Relaxed structures from a DFT study of Ge on Ga's site at the threading screw (c-type) dislocation in GaN (P63mc)

They can include metastable forms and reference structures, such as a clean host or a free molecule. Learned potentials proposed many of the starting structures, and made any amorphous part.

The defect in the dipole's cell (Ga335GeN336, charge -1), relaxed in r2SCAN:
672
Lattice="17.5781 -19.2567 2.5678 20.6375 19.2567 -2.5087 0 0 10.3674" pbc="T T T"
N 15.379 13.309 -1.386
N 16.965 10.541 -1.335
N 23.314 10.563 -1.301
N 24.901 13.324 -1.29
N 20.139 10.554 -1.24
N 18.55 13.316 -1.186
N 21.727 13.324 -1.159
N 23.303 16.09 -0.989
Ga 13.748 8.711 -0.912
Ga 26.525 8.716 -0.887
N 20.127 16.084 -0.947
Ga 15.345 11.463 -0.796
Ga 15.341 5.957 -0.655
Ga 24.92 5.984 -0.676
Ga 16.939 8.71 -0.68
Ga 23.329 8.725 -0.665
Ga 24.929 11.469 -0.731
Ga 20.134 8.718 -0.596
Ga 18.537 11.463 -0.616
Ga 21.733 11.469 -0.595
Ga 16.937 14.214 -0.571
Ga 18.537 5.967 -0.507
Ga 21.731 5.975 -0.512
Ga 20.132 14.213 -0.459
Ga 23.328 14.218 -0.508
Ga 23.325 3.236 -0.354
N 4.261 3.245 -0.251
Ga 16.946 3.217 -0.325
Ga 20.137 3.225 -0.279
Ga 18.525 16.957 -0.241
Ga 21.714 16.963 -0.224
Ga 12.194 0.464 0.023
Ga 15.375 0.469 -0.006
Ga 18.553 0.472 0.006
Ga 21.722 0.482 0.013
N 32.83 3.21 0.003
N 7.502 3.236 0.06
N 9.266 0.39 0.236
Ga 2.646 2.29 0.232
Ga 23.366 -2.264 0.38
Ga 5.837 2.289 0.354
Ga 34.475 2.264 0.382
N 28.242 -3.16 0.486
Ga 13.819 -2.286 0.482
N 9.055 5.959 0.505
N 31.235 5.954 0.476
Ga 26.55 -2.237 0.601
N 29.599 3.2 0.631
Ga 31.266 2.241 0.657
N 10.62 8.716 0.7
N 29.658 8.72 0.737
Ga 24.972 -5.008 0.786
N 8.949 -3.152 0.778
N 10.74 3.222 0.811
N 7.433 -5.933 0.921
Ga 12.24 -5.03 0.909
Ga 10.633 -2.248 0.939
Ga 9.054 2.389 0.875
Ga 7.399 5.039 0.874
Ga 32.876 5.005 0.855
N 28.071 5.951 0.932
N 12.22 5.954 0.976
N 13.791 8.707 1.044
Ga 10.649 -7.78 1.142
Ga 26.567 -7.767 1.085
N 26.489 8.723 1.069
Ga 28.144 -4.974 1.195
N 31.38 -3.156 1.153
Ga 8.988 7.79 1.153
N 15.392 11.449 1.158
N 24.904 11.491 1.225
N 5.82 -3.169 1.317
N 26.484 3.169 1.326
Ga 29.716 4.994 1.315
N 15.367 5.928 1.302
N 24.899 5.952 1.278
N 16.962 8.693 1.274
N 23.313 8.719 1.288
N 18.556 11.465 1.338
Ga 9.064 -4.992 1.364
N 13.795 3.143 1.442
Ga 10.583 5.032 1.394
N 18.546 5.937 1.448
N 21.725 5.947 1.442
N 20.137 8.707 1.358
N 21.729 11.479 1.358
N 16.986 14.227 1.383
N 23.317 14.249 1.447
Ga 7.48 -7.781 1.499
Ga 29.737 -7.772 1.451
N 34.528 -3.168 1.515
Ga 29.732 -2.196 1.544
Ga 12.162 7.798 1.54
Ga 28.116 7.784 1.545
N 20.147 14.236 1.495
N 28.259 0.346 1.627
N 16.962 3.17 1.632
N 23.324 3.179 1.606
Ga 31.325 -5.021 1.689
N 7.168 -0.375 1.664
N 20.142 3.18 1.677
Ga 13.755 10.548 1.651
Ga 26.526 10.554 1.717
N 18.568 16.995 1.711
N 21.73 17.001 1.729
Ga 5.881 -5.037 1.786
N 4.176 -0.393 1.807
Ga 28.121 2.28 1.826
Ga 26.528 5.041 1.815
Ga 15.344 7.79 1.843
Ga 24.93 7.802 1.849
Ga 15.372 13.267 1.845
Ga 7.402 -2.257 1.891
N 1.042 -0.411 1.853
N 32.905 -0.38 1.87
N 36.093 -0.413 1.918
N 15.402 0.398 1.95
N 24.954 0.408 1.924
Ga 13.748 5.034 1.872
Ga 16.95 10.533 1.895
Ga 23.336 10.555 1.928
Ga 24.935 13.311 1.938
N 29.544 -0.284 2.019
N 12.246 0.294 1.978
N 18.572 0.42 1.96
N 21.754 0.424 1.966
Ga 18.542 7.793 1.999
Ga 21.737 7.801 2.002
Ga 20.142 10.546 1.99
Ga 18.549 13.288 2.043
Ga 12.227 2.223 2.058
Ga 16.945 5.046 2.099
Ga 23.335 5.052 2.081
Ga 21.74 13.299 2.07
Ga 4.258 -2.282 2.189
Ga 32.911 -2.294 2.157
N 2.632 2.353 2.188
Ga 20.141 5.051 2.162
Ga 23.334 16.053 2.238
N 15.419 -16.027 2.304
N 18.628 -16.019 2.25
N 17.005 -2.338 2.278
N 20.195 -2.329 2.259
N 23.401 -2.329 2.337
Ga 8.808 0.345 2.309
Ga 15.374 2.291 2.32
Ga 24.937 2.304 2.275
N 34.458 2.348 2.338
N 5.814 2.381 2.303
Ga 20.143 16.041 2.281
N 13.83 -2.362 2.434
Ga 18.556 2.301 2.397
Ga 21.745 2.307 2.391
N 17.011 -13.289 2.504
N 20.221 -13.281 2.511
N 18.605 -5.074 2.485
N 21.803 -5.066 2.534
N 18.611 -10.549 2.608
N 17.007 -7.817 2.631
N 20.209 -7.808 2.618
N 15.412 -5.084 2.584
N 26.646 -2.368 2.566
Ga 2.615 0.463 2.589
Ga 5.726 0.475 2.585
N 31.242 2.407 2.636
N 13.798 -13.297 2.656
N 23.432 -13.283 2.693
N 15.404 -10.557 2.686
N 21.818 -10.543 2.686
N 25.004 -5.05 2.741
Ga 16.994 -0.454 2.699
Ga 20.168 -0.447 2.699
Ga 23.359 -0.435 2.721
Ga 26.56 -0.444 2.709
Ga 34.505 0.447 2.677
Ga 31.375 0.528 2.679
Ga 37.674 0.454 2.664
Ga 17.032 -16.972 2.802
N 13.81 -7.823 2.796
N 23.411 -7.799 2.757
Ga 13.839 -0.46 2.754
N 8.967 2.272 2.829
N 7.427 5.065 2.828
N 32.85 5.066 2.811
N 12.2 -10.547 2.911
N 25.019 -10.542 2.919
N 12.229 -5.096 2.861
N 10.678 -2.423 2.899
N 26.604 -7.786 3.041
Ga 18.607 -3.203 2.977
Ga 21.795 -3.189 3.013
Ga 4.211 3.215 2.976
Ga 15.425 -14.23 3.127
Ga 18.616 -14.22 3.06
Ga 21.801 -14.216 3.148
N 10.609 -7.779 3.099
Ga 15.437 -3.214 3.067
Ga 10.716 -0.537 3.108
N 9.034 7.775 3.111
Ga 17.018 -11.473 3.239
Ga 20.205 -11.463 3.241
Ga 17.022 -5.965 3.204
Ga 20.203 -5.952 3.183
N 28.207 -5.045 3.158
Ga 25.003 -3.158 3.191
Ga 32.87 3.181 3.238
Ga 15.428 -8.727 3.343
Ga 18.612 -8.714 3.258
Ga 21.797 -8.703 3.325
Ga 23.388 -5.937 3.312
N 9.012 -4.997 3.325
Ga 7.383 3.184 3.272
N 29.629 5.011 3.28
Ga 13.828 -11.48 3.389
Ga 23.389 -11.46 3.404
N 29.787 -7.786 3.409
Ga 13.849 -5.982 3.384
Ga 12.3 -3.246 3.365
N 10.627 4.978 3.355
Ga 24.977 -8.699 3.541
N 7.436 -7.762 3.457
N 29.941 -2.448 3.497
N 12.203 7.761 3.499
N 28.067 7.785 3.502
Ga 12.237 -8.717 3.571
Ga 26.559 -5.933 3.611
N 31.421 -5.073 3.639
N 13.79 10.537 3.608
Ga 10.65 -11.485 3.682
Ga 10.655 -5.944 3.727
N 5.851 -4.985 3.744
Ga 28.206 -3.209 3.725
Ga 8.981 5.935 3.729
Ga 31.282 5.922 3.704
N 26.49 10.557 3.672
N 7.435 -2.174 3.849
N 27.934 2.226 3.767
N 13.791 4.992 3.829
N 26.453 5.035 3.767
N 15.373 7.77 3.799
N 24.893 7.801 3.802
N 16.969 10.535 3.849
N 15.396 13.294 3.798
Ga 9.064 -8.709 3.902
Ga 28.151 -8.699 3.873
Ga 29.591 3.181 3.902
Ga 10.573 8.713 3.927
N 20.142 10.551 3.943
N 23.316 10.56 3.881
N 24.903 13.322 3.894
Ga 29.751 -5.952 4.041
Ga 9.082 -3.172 3.982
N 12.238 2.18 4.002
Ga 10.565 3.145 4.003
N 23.297 5.034 4.033
N 18.55 7.782 3.952
N 21.723 7.794 3.955
Ga 29.702 8.704 3.963
N 18.56 13.309 3.997
N 21.732 13.32 4.024
Ga 7.481 -5.94 4.148
N 33.009 -2.267 4.101
N 4.267 -2.234 4.145
Ga 29.69 -0.647 4.128
N 16.959 5.016 4.054
N 20.13 5.029 4.115
N 24.855 2.264 4.226
Ga 12.152 5.942 4.202
Ga 28.101 5.954 4.159
N 20.145 16.077 4.236
N 23.311 16.087 4.194
N 15.372 2.249 4.273
N 21.707 2.273 4.343
Ga 13.748 8.709 4.271
Ga 26.522 8.716 4.297
Ga 31.399 -3.284 4.406
N 18.542 2.266 4.35
Ga 15.35 11.454 4.389
Ga 5.904 -3.182 4.542
N 2.666 0.504 4.54
N 5.861 0.538 4.517
Ga 15.339 5.957 4.529
Ga 24.917 5.978 4.506
Ga 16.94 8.706 4.504
Ga 23.329 8.723 4.517
Ga 24.93 11.468 4.453
N 26.287 -0.577 4.615
N 20.123 -0.489 4.65
N 31.322 0.389 4.631
N 34.537 0.493 4.617
N 37.704 0.496 4.615
Ga 26.497 3.231 4.573
Ga 20.135 8.716 4.588
Ga 18.54 11.459 4.568
Ga 21.735 11.467 4.588
Ga 16.948 14.206 4.614
Ga 34.54 -3.227 4.749
N 13.766 -0.511 4.709
N 16.956 -0.494 4.653
N 23.26 -0.492 4.663
Ga 13.737 3.206 4.664
Ga 18.536 5.966 4.677
Ga 21.729 5.974 4.672
Ga 20.138 14.209 4.725
Ga 23.331 14.216 4.676
N 17.02 -16.915 4.757
Ga 23.314 3.232 4.837
N 18.583 -3.233 4.931
Ga 7.514 -0.405 4.902
N 4.261 3.245 4.933
Ga 16.943 3.217 4.859
Ga 20.131 3.225 4.905
Ga 18.55 16.955 4.939
N 18.612 -14.174 5.014
N 15.382 -3.238 5.023
N 21.784 -3.23 4.968
Ga 4.273 -0.451 5.04
Ga 27.887 0.412 5.003
Ga 21.725 16.962 4.959
N 15.412 -14.182 5.081
N 21.809 -14.163 5.101
N 20.202 -5.968 5.137
Ga 1.079 -0.461 5.08
Ga 32.932 -0.494 5.065
Ga 36.114 -0.469 5.14
N 10.465 -0.407 5.088
N 17.008 -11.445 5.192
N 20.211 -11.437 5.194
N 18.607 -8.707 5.211
N 16.997 -5.973 5.158
N 25 -3.233 5.151
Ga 12.193 0.464 5.207
Ga 15.371 0.469 5.177
Ga 18.546 0.47 5.187
Ga 21.705 0.478 5.192
Ga 24.846 0.483 5.173
N 7.502 3.236 5.243
N 32.797 3.181 5.198
N 13.805 -11.452 5.344
N 15.402 -8.712 5.297
N 21.812 -8.705 5.279
N 13.791 -5.972 5.34
N 23.41 -5.967 5.268
N 12.163 -3.213 5.328
N 23.415 -11.443 5.359
N 9.267 0.391 5.418
Ga 2.646 2.29 5.415
Ga 15.424 -16.063 5.532
Ga 18.612 -16.049 5.478
N 12.197 -8.714 5.528
N 25.019 -8.708 5.498
Ga 16.995 -2.287 5.506
Ga 20.179 -2.281 5.486
Ga 5.837 2.289 5.537
N 10.606 -11.479 5.64
N 26.626 -5.941 5.571
Ga 23.367 -2.266 5.558
Ga 34.463 2.258 5.565
Ga 17.016 -13.305 5.732
Ga 20.2 -13.294 5.74
N 10.59 -5.944 5.687
Ga 18.602 -5.039 5.714
N 28.285 -3.133 5.693
Ga 13.818 -2.286 5.666
N 31.223 5.944 5.662
N 9.054 5.959 5.688
Ga 18.607 -10.547 5.838
N 28.199 -8.716 5.831
Ga 20.2 -7.789 5.848
Ga 15.419 -5.044 5.814
Ga 21.789 -5.031 5.762
Ga 26.557 -2.242 5.796
Ga 13.83 -13.314 5.883
Ga 23.382 -13.295 5.919
Ga 15.421 -10.556 5.915
Ga 21.794 -10.54 5.915
N 9.021 -8.71 5.859
Ga 17.014 -7.797 5.861
Ga 31.206 2.18 5.853
N 29.547 3.171 5.85
N 10.619 8.716 5.883
N 29.658 8.723 5.92
Ga 13.828 -7.801 6.026
Ga 23.387 -7.783 5.986
N 29.798 -5.942 5.999
Ga 24.971 -5.017 5.969
N 8.951 -3.153 5.961
N 10.739 3.222 5.994
Ga 32.862 4.99 6.031
Ga 12.234 -10.561 6.138
Ga 24.981 -10.542 6.146
N 7.434 -5.934 6.104
Ga 12.24 -5.031 6.092
Ga 10.634 -2.248 6.123
Ga 9.054 2.389 6.058
Ga 7.398 5.038 6.058
N 28.062 5.964 6.114
N 12.219 5.955 6.159
N 13.789 8.71 6.227
Ga 10.649 -7.782 6.326
Ga 26.57 -7.765 6.267
N 31.446 -3.193 6.345
Ga 8.987 7.789 6.336
N 26.486 8.729 6.253
N 15.388 11.453 6.343
Ga 28.161 -4.967 6.375
N 24.902 11.494 6.409
Ga 9.065 -4.993 6.548
N 5.824 -3.17 6.501
N 26.422 3.256 6.524
Ga 29.697 4.984 6.495
N 15.364 5.93 6.486
N 24.875 5.984 6.459
N 16.959 8.696 6.458
N 20.132 8.712 6.542
N 23.304 8.732 6.471
N 18.552 11.469 6.522
N 21.724 11.484 6.542
Ga 29.739 -7.774 6.636
N 13.791 3.144 6.625
Ga 10.582 5.032 6.577
N 18.54 5.941 6.631
N 21.714 5.956 6.626
N 16.977 14.229 6.569
N 23.315 14.251 6.631
Ga 7.48 -7.782 6.683
N 34.563 -3.182 6.705
Ga 29.864 -2.166 6.746
Ga 12.161 7.798 6.724
Ga 28.116 7.792 6.729
N 20.142 14.238 6.679
N 7.172 -0.376 6.847
N 27.645 0.5 6.818
N 16.955 3.173 6.816
N 23.291 3.196 6.79
Ga 13.751 10.552 6.835
Ga 31.345 -5.039 6.874
N 20.127 3.187 6.861
Ga 26.525 10.559 6.901
N 18.554 16.995 6.895
N 21.724 17.002 6.914
Ga 5.882 -5.038 6.97
N 1.072 -0.413 7.035
N 4.188 -0.394 6.989
N 33.131 -0.384 7.012
Ga 28.002 2.26 7.041
Ga 26.502 5.087 6.999
Ga 15.342 7.792 7.027
Ga 24.92 7.821 7.033
Ga 15.361 13.273 7.028
Ga 7.404 -2.257 7.074
N 36.172 -0.417 7.096
N 15.393 0.399 7.133
N 18.546 0.422 7.142
N 21.686 0.429 7.146
N 24.778 0.411 7.122
Ga 13.746 5.035 7.055
Ga 16.946 10.536 7.079
Ga 23.331 10.563 7.112
Ga 24.933 13.314 7.122
N 12.242 0.294 7.162
Ga 12.225 2.223 7.241
Ga 18.539 7.797 7.183
Ga 21.733 7.808 7.185
Ga 20.138 10.55 7.174
Ga 18.543 13.292 7.227
Ga 32.956 -2.277 7.329
N 30.181 -0.36 7.256
Ga 16.942 5.048 7.283
Ga 20.135 5.055 7.345
Ga 23.325 5.063 7.263
Ga 21.736 13.303 7.254
N 18.626 -16.02 7.433
Ga 4.263 -2.283 7.373
N 20.177 -2.331 7.443
Ga 24.908 2.307 7.434
N 2.64 2.353 7.371
Ga 23.33 16.055 7.422
N 15.411 -16.03 7.488
N 16.997 -2.339 7.461
N 23.361 -2.336 7.518
Ga 8.81 0.345 7.491
Ga 15.37 2.292 7.503
N 5.817 2.381 7.486
N 34.497 2.354 7.527
Ga 20.134 16.043 7.464
N 13.826 -2.362 7.618
Ga 18.546 2.303 7.58
Ga 21.727 2.309 7.572
N 17.008 -13.291 7.687
N 20.219 -13.283 7.694
N 18.599 -5.078 7.668
N 21.793 -5.074 7.717
N 13.788 -13.306 7.839
N 18.608 -10.552 7.791
N 17.004 -7.82 7.815
N 20.206 -7.813 7.801
N 15.409 -5.086 7.768
N 26.574 -2.345 7.769
Ga 2.632 0.464 7.774
Ga 5.733 0.475 7.769
N 31.312 2.416 7.826
N 23.431 -13.284 7.876
N 15.401 -10.561 7.869
N 21.816 -10.546 7.869
N 23.407 -7.805 7.941
N 24.988 -5.062 7.924
Ga 13.834 -0.46 7.938
Ga 16.98 -0.455 7.884
Ga 20.131 -0.449 7.885
Ga 23.263 -0.442 7.907
Ga 26.412 -0.403 7.88
Ga 31.685 0.541 7.872
Ga 34.626 0.454 7.871
Ga 37.72 0.457 7.85
Ga 17.029 -16.973 7.983
N 13.807 -7.825 7.98
N 12.228 -5.096 8.045
N 8.969 2.272 8.013
N 7.428 5.065 8.011
N 32.868 5.094 7.987
N 12.197 -10.551 8.095
N 25.017 -10.545 8.102
N 10.677 -2.423 8.083
Ga 18.614 -14.221 8.243
N 26.598 -7.792 8.223
Ga 18.596 -3.207 8.161
Ga 21.771 -3.2 8.195
Ga 4.217 3.217 8.16
Ga 15.421 -14.232 8.308
Ga 21.8 -14.217 8.331
N 10.609 -7.779 8.283
N 28.185 -5.052 8.331
Ga 15.432 -3.216 8.251
Ga 10.715 -0.537 8.294
N 9.034 7.775 8.294
Ga 17.016 -11.476 8.422
Ga 20.203 -11.465 8.425
Ga 18.609 -8.717 8.442
Ga 17.018 -5.968 8.388
Ga 20.196 -5.958 8.367
Ga 24.955 -3.172 8.362
Ga 32.918 3.219 8.408
Ga 15.425 -8.73 8.526
Ga 21.793 -8.707 8.509
Ga 23.377 -5.946 8.497
N 9.011 -4.997 8.509
Ga 12.297 -3.247 8.549
Ga 7.385 3.185 8.456
N 10.628 4.978 8.539
N 29.645 5.018 8.454
Ga 13.824 -11.486 8.572
Ga 23.387 -11.462 8.588
N 7.436 -7.76 8.64
N 29.782 -7.782 8.593
Ga 13.847 -5.984 8.568
Ga 24.973 -8.704 8.724
N 29.848 -2.481 8.718
N 12.203 7.762 8.683
N 28.072 7.785 8.687
Ga 12.235 -8.72 8.755
Ga 26.545 -5.942 8.79
N 31.406 -5.067 8.825
N 13.788 10.54 8.791
Ga 10.646 -11.491 8.865
Ga 10.654 -5.944 8.911
N 5.849 -4.984 8.928
Ga 28.116 -3.216 8.881
Ga 8.982 5.935 8.913
Ga 31.293 5.931 8.883
N 26.49 10.558 8.857
N 7.434 -2.174 9.033
Ge 29.773 -0.603 9.039
N 27.983 2.272 9.003
Ga 29.673 3.179 9.034
N 13.792 4.992 9.013
N 26.46 5.053 8.958
N 15.373 7.772 8.982
N 24.893 7.806 8.988
Ga 9.064 -8.708 9.086
Ga 28.148 -8.699 9.057
N 18.549 7.784 9.136
N 21.722 7.796 9.139
Ga 10.573 8.713 9.111
Ga 29.704 8.706 9.147
Ga 29.735 -5.944 9.223
Ga 9.081 -3.172 9.166
N 12.24 2.18 9.186
Ga 10.567 3.145 9.187
N 16.96 5.017 9.238
N 23.301 5.04 9.218
Ga 7.48 -5.939 9.332
N 32.976 -2.262 9.28
N 4.264 -2.234 9.329
N 20.133 5.03 9.299
Ga 28.117 5.951 9.342
N 24.872 2.28 9.395
Ga 12.153 5.942 9.386
N 15.375 2.249 9.457
N 18.548 2.266 9.534
N 21.717 2.274 9.528
Ga 31.365 -3.279 9.586
Ga 5.902 -3.181 9.726
N 2.662 0.504 9.726
N 5.86 0.538 9.701
Ga 26.504 3.253 9.739
N 16.962 -0.492 9.839
N 20.137 -0.485 9.839
N 31.312 0.4 9.839
N 34.517 0.483 9.826
N 37.697 0.494 9.804
Ga 13.739 3.206 9.848
N 17.039 -16.912 9.941
Ga 34.521 -3.223 9.924
N 13.768 -0.51 9.894
N 23.291 -0.486 9.862
N 26.407 -0.479 9.861
Ga 28.011 0.518 10.021
N 18.585 -3.231 10.116
Ga 7.513 -0.405 10.087
N 18.618 -14.17 10.198
N 15.383 -3.237 10.207
N 21.786 -3.227 10.153
Ga 4.271 -0.451 10.225
N 15.422 -14.171 10.264
N 21.812 -14.162 10.285
N 16.998 -5.971 10.342
N 20.203 -5.967 10.321
N 24.998 -3.218 10.325
Ga 1.075 -0.462 10.268
Ga 32.91 -0.509 10.279
Ga 36.108 -0.475 10.333
N 10.465 -0.407 10.273
Ga 24.873 0.51 10.333
N 17.012 -11.439 10.375
N 20.213 -11.435 10.378
N 18.608 -8.704 10.395
N 13.81 -11.441 10.527
N 23.415 -11.443 10.542
N 15.404 -8.708 10.48
N 21.814 -8.702 10.463
N 13.791 -5.97 10.524
N 23.411 -5.962 10.453
N 12.163 -3.212 10.512
Ga 15.451 -16.048 10.714
Ga 18.624 -16.044 10.662
N 12.198 -8.71 10.711
N 25.017 -8.709 10.681
Ga 16.997 -2.286 10.691
Ga 20.181 -2.28 10.671
N 10.61 -11.472 10.823
N 26.617 -5.946 10.752
Ga 17.024 -13.298 10.917
Ga 20.204 -13.291 10.924
N 10.59 -5.943 10.871
Ga 18.603 -5.037 10.898
Ga 21.789 -5.028 10.947
Ga 18.61 -10.543 11.022
N 9.021 -8.708 11.043
N 28.197 -8.716 11.015
Ga 17.016 -7.794 11.045
Ga 20.202 -7.787 11.032
Ga 15.42 -5.043 10.998
Ga 13.844 -13.298 11.065
Ga 23.384 -13.295 11.103
Ga 15.426 -10.549 11.099
Ga 21.796 -10.538 11.099
Ga 13.83 -7.799 11.21
Ga 23.388 -7.78 11.171
N 29.786 -5.939 11.182
Ga 12.237 -10.556 11.321
Ga 24.981 -10.543 11.331
